Relaxed structures: Pbcn MgNb2O6(100) on Pbcm CaNb2O4(010)

1 cell of MgNb2O6(100) on 1 of CaNb2O4(010), with [001] along [100]; the film is strained by +2.6% and +0.7% in the plane and −1.4% along its normal. The learned potential PET-MAD placed the film on the substrate, for up to three pairs of terminations. DFT then relaxed up to 6 Å on each side of the interface, with the rest of the substrate held and the rest of the film rigid, and the same atoms of each slab alone.

The interface (8 Ca, 6 Mg, 28 Nb and 68 O atoms), relaxed in r2SCAN+rVV10:
110
Lattice="5.0485 0 0 0 5.8308 0 0 0 57.6" pbc="T T F"
Ca 0.886 4.374 6.916
O 0.046 0.006 8.277
O 2.55 1.453 8.345
O 0.048 2.904 8.276
O 2.581 4.37 8.261
Nb 1.738 0.007 9.596
Nb 4.227 1.455 9.565
Nb 1.739 2.902 9.595
Nb 4.24 4.37 9.557
O 2.591 1.455 10.887
O 0.025 2.923 10.906
O 2.572 4.371 10.865
O 0.023 5.822 10.908
Ca 0.966 1.458 12.494
Ca 4.082 4.373 12.58
O 5.01 0.027 14.173
O 2.457 1.458 14.241
O 5.01 2.888 14.173
O 2.487 4.373 14.198
Nb 3.311 0 15.507
Nb 3.311 2.915 15.507
Nb 0.804 4.373 15.462
Nb 0.804 1.458 15.551
O 2.487 1.458 16.815
O 5.01 2.942 16.84
O 2.457 4.373 16.773
O 5.01 5.804 16.84
Ca 4.082 1.458 18.434
Ca 0.966 4.373 18.519
O 0.039 0.027 20.113
O 0.039 2.888 20.113
O 2.561 4.373 20.138
O 2.592 1.458 20.18
Nb 1.738 0 21.447
Nb 1.738 2.915 21.447
Nb 4.245 4.373 21.402
Nb 4.245 1.458 21.491
O 2.592 4.373 22.713
O 2.561 1.458 22.755
O 0.039 2.942 22.78
O 0.039 5.804 22.78
Ca 0.966 1.458 24.373
Ca 4.082 4.373 24.459
O 5.012 0.031 26.032
O 5.024 2.91 26.044
O 2.471 1.478 26.102
O 2.493 4.383 26.081
Nb 3.312 0.013 27.37
Nb 0.814 1.47 27.4
Nb 3.329 2.932 27.384
Nb 0.808 4.392 27.35
O 5.008 5.822 28.625
O 2.482 1.5 28.688
O 0.025 2.938 28.744
O 2.444 4.371 28.681
Ca 4.121 1.278 30.208
Mg 1.494 3.506 30.244
O 3.256 3.162 31.329
O 0.917 1.852 31.418
O 0.538 4.811 31.583
O 3.05 0.021 31.721
Nb 4 4.247 32.546
Nb 1.464 0.585 32.579
O 4.869 0.245 33.74
O 2.349 4.546 33.763
O 2.375 1.668 33.914
O 4.895 3.129 33.883
Nb 4.009 1.35 35.118
Nb 1.487 3.45 35.096
O 0.603 1.79 36.003
O 3.129 2.995 36.004
O 3.226 0.162 36.228
O 0.705 4.619 36.226
Mg 1.508 0.432 37.325
Mg 4.035 4.353 37.326
O 4.841 0.165 38.424
O 2.315 4.621 38.426
O 2.416 1.788 38.647
O 4.939 2.999 38.649
Nb 4.049 1.336 39.546
Nb 1.526 3.449 39.547
O 0.661 1.651 40.739
O 3.186 3.133 40.742
O 3.186 0.218 40.886
O 0.663 4.566 40.89
Nb 1.525 0.534 42.08
Nb 4.052 4.251 42.083
O 4.94 0.082 42.98
O 2.417 4.704 42.98
O 2.317 1.703 43.203
O 4.843 3.08 43.203
Mg 4.035 1.438 44.303
Mg 1.513 3.348 44.302
O 0.706 1.709 45.403
O 3.229 3.076 45.404
O 3.13 0.081 45.623
O 0.604 4.707 45.622
Nb 1.485 0.527 46.529
Nb 4.007 4.271 46.511
O 4.899 0.203 47.737
O 2.38 4.574 47.739
O 2.342 1.621 47.896
O 4.861 3.193 47.878
Nb 1.485 3.397 49.037
Nb 4.017 1.287 49.114
O 0.519 1.882 49.945
O 3.095 2.906 50.002
O 3.402 0.148 50.344
O 0.898 4.529 50.303
Mg 4.125 4.307 50.7

The strained slab of Pbcn MgNb2O6(100) alone (6 Mg, 12 Nb and 36 O atoms), relaxed in r2SCAN+rVV10:
54
Lattice="5.0485 0 0 0 5.8308 0 0 0 33.6" pbc="T T F"
Mg 1.593 3.383 6.903
O 0.866 1.719 7.282
O 3.419 3.211 7.305
O 0.59 4.801 7.618
O 3.08 0.036 7.685
Nb 1.511 0.589 8.509
Nb 4.016 4.324 8.586
O 4.884 0.249 9.732
O 2.357 4.536 9.743
O 2.389 1.687 9.879
O 4.922 3.141 9.874
Nb 4.019 1.353 11.084
Nb 1.494 3.442 11.104
O 0.616 1.803 11.989
O 3.142 3.008 11.99
O 3.24 0.176 12.213
O 0.719 4.633 12.212
Mg 1.522 0.445 13.311
Mg 4.048 4.366 13.312
O 4.854 0.178 14.41
O 2.329 4.634 14.412
O 2.429 1.801 14.633
O 4.953 3.013 14.634
Nb 4.063 1.349 15.532
Nb 1.54 3.462 15.533
O 0.674 1.664 16.725
O 3.199 3.147 16.728
O 3.2 0.231 16.872
O 0.676 4.58 16.876
Nb 1.539 0.547 18.065
Nb 4.065 4.264 18.068
O 4.954 0.096 18.965
O 2.43 4.717 18.966
O 2.33 1.716 19.189
O 4.857 3.094 19.189
Mg 4.048 1.451 20.289
Mg 1.526 3.361 20.288
O 0.719 1.722 21.389
O 3.243 3.089 21.39
O 3.143 0.094 21.609
O 0.618 4.72 21.608
Nb 1.499 0.54 22.515
Nb 4.021 4.284 22.497
O 4.912 0.216 23.723
O 2.393 4.588 23.725
O 2.356 1.634 23.882
O 4.875 3.206 23.864
Nb 1.499 3.411 25.023
Nb 4.031 1.3 25.1
O 0.533 1.895 25.931
O 3.109 2.919 25.988
O 3.416 0.162 26.33
O 0.912 4.542 26.289
Mg 4.139 4.321 26.686

The interface (8 Ca, 6 Mg, 28 Nb and 68 O atoms), relaxed in r2SCAN+rVV10:
110
Lattice="5.0485 0 0 0 5.8308 0 0 0 57.6" pbc="T T F"
Ca 4.236 1.464 6.845
O 2.575 4.369 8.35
O 0.015 0.055 8.358
O 2.597 1.456 8.351
O 0.018 2.857 8.361
Nb 1.731 2.927 9.609
Nb 4.239 4.371 9.575
Nb 1.731 5.815 9.608
Nb 4.232 1.456 9.732
O 2.532 1.456 10.935
O 2.583 4.372 10.882
O 0.043 2.955 10.976
O 0.044 5.791 10.975
Ca 0.966 1.458 12.552
Ca 4.082 4.373 12.638
O 5.01 0.027 14.232
O 5.01 2.888 14.232
O 2.457 1.458 14.299
O 2.487 4.373 14.256
Nb 0.804 4.373 15.52
Nb 3.311 0 15.565
Nb 0.804 1.458 15.609
Nb 3.311 2.915 15.565
O 2.457 4.373 16.831
O 2.487 1.458 16.874
O 5.01 2.942 16.898
O 5.01 5.804 16.898
Ca 4.082 1.458 18.492
Ca 0.966 4.373 18.578
O 0.039 0.027 20.171
O 2.592 1.458 20.239
O 0.039 2.888 20.171
O 2.561 4.373 20.196
Nb 1.738 0 21.505
Nb 4.245 1.458 21.549
Nb 1.738 2.915 21.505
Nb 4.245 4.373 21.46
O 2.561 1.458 22.814
O 0.039 2.942 22.838
O 2.592 4.373 22.771
O 0.039 5.804 22.838
Ca 0.966 1.458 24.432
Ca 4.082 4.373 24.518
O 5.005 0.048 26.088
O 4.998 2.891 26.091
O 2.48 4.377 26.111
O 2.436 1.479 26.177
Nb 3.3 0.014 27.402
Nb 3.309 2.925 27.439
Nb 0.79 4.389 27.366
Nb 0.787 1.47 27.496
O 4.996 2.961 28.689
O 2.453 4.412 28.689
O 2.527 1.449 28.77
O 4.941 5.821 28.783
Mg 3.546 0.639 30.334
Ca 0.908 4.161 30.324
O 1.776 0.239 31.409
O 4.115 4.787 31.503
O 4.526 1.922 31.655
O 2.016 2.921 31.802
Nb 1.052 1.328 32.634
Nb 3.587 3.514 32.668
O 2.697 1.63 33.847
O 0.18 3.167 33.822
O 0.146 0.217 33.968
O 2.666 4.588 34.001
Nb 3.558 0.536 35.185
Nb 1.036 4.27 35.209
O 1.914 0.082 36.093
O 4.44 4.708 36.092
O 4.337 1.707 36.315
O 1.817 3.081 36.316
Mg 1.008 1.44 37.415
Mg 3.534 3.35 37.413
O 2.727 1.708 38.514
O 0.202 3.083 38.513
O 0.103 0.086 38.737
O 2.627 4.706 38.736
Nb 3.516 0.536 39.636
Nb 0.993 4.254 39.634
O 1.857 0.221 40.831
O 4.382 4.569 40.828
O 4.38 1.653 40.979
O 1.857 3.136 40.974
Nb 0.991 1.338 42.171
Nb 3.518 3.452 42.168
O 2.626 1.791 43.069
O 0.103 3 43.068
O 0.199 0.168 43.292
O 2.726 4.621 43.291
Mg 3.53 0.435 44.391
Mg 1.008 4.356 44.392
O 1.814 0.163 45.493
O 4.337 4.627 45.492
O 4.438 1.794 45.711
O 1.913 2.999 45.712
Nb 1.036 1.358 46.599
Nb 3.558 3.445 46.618
O 2.663 1.662 47.828
O 0.144 3.121 47.826
O 0.181 0.28 47.967
O 2.7 4.539 47.984
Nb 3.557 0.485 49.126
Nb 1.025 4.205 49.203
O 4.523 4.8 50.033
O 1.948 5.824 50.09
O 4.145 1.616 50.392
O 1.641 3.066 50.432
Mg 0.917 1.395 50.789
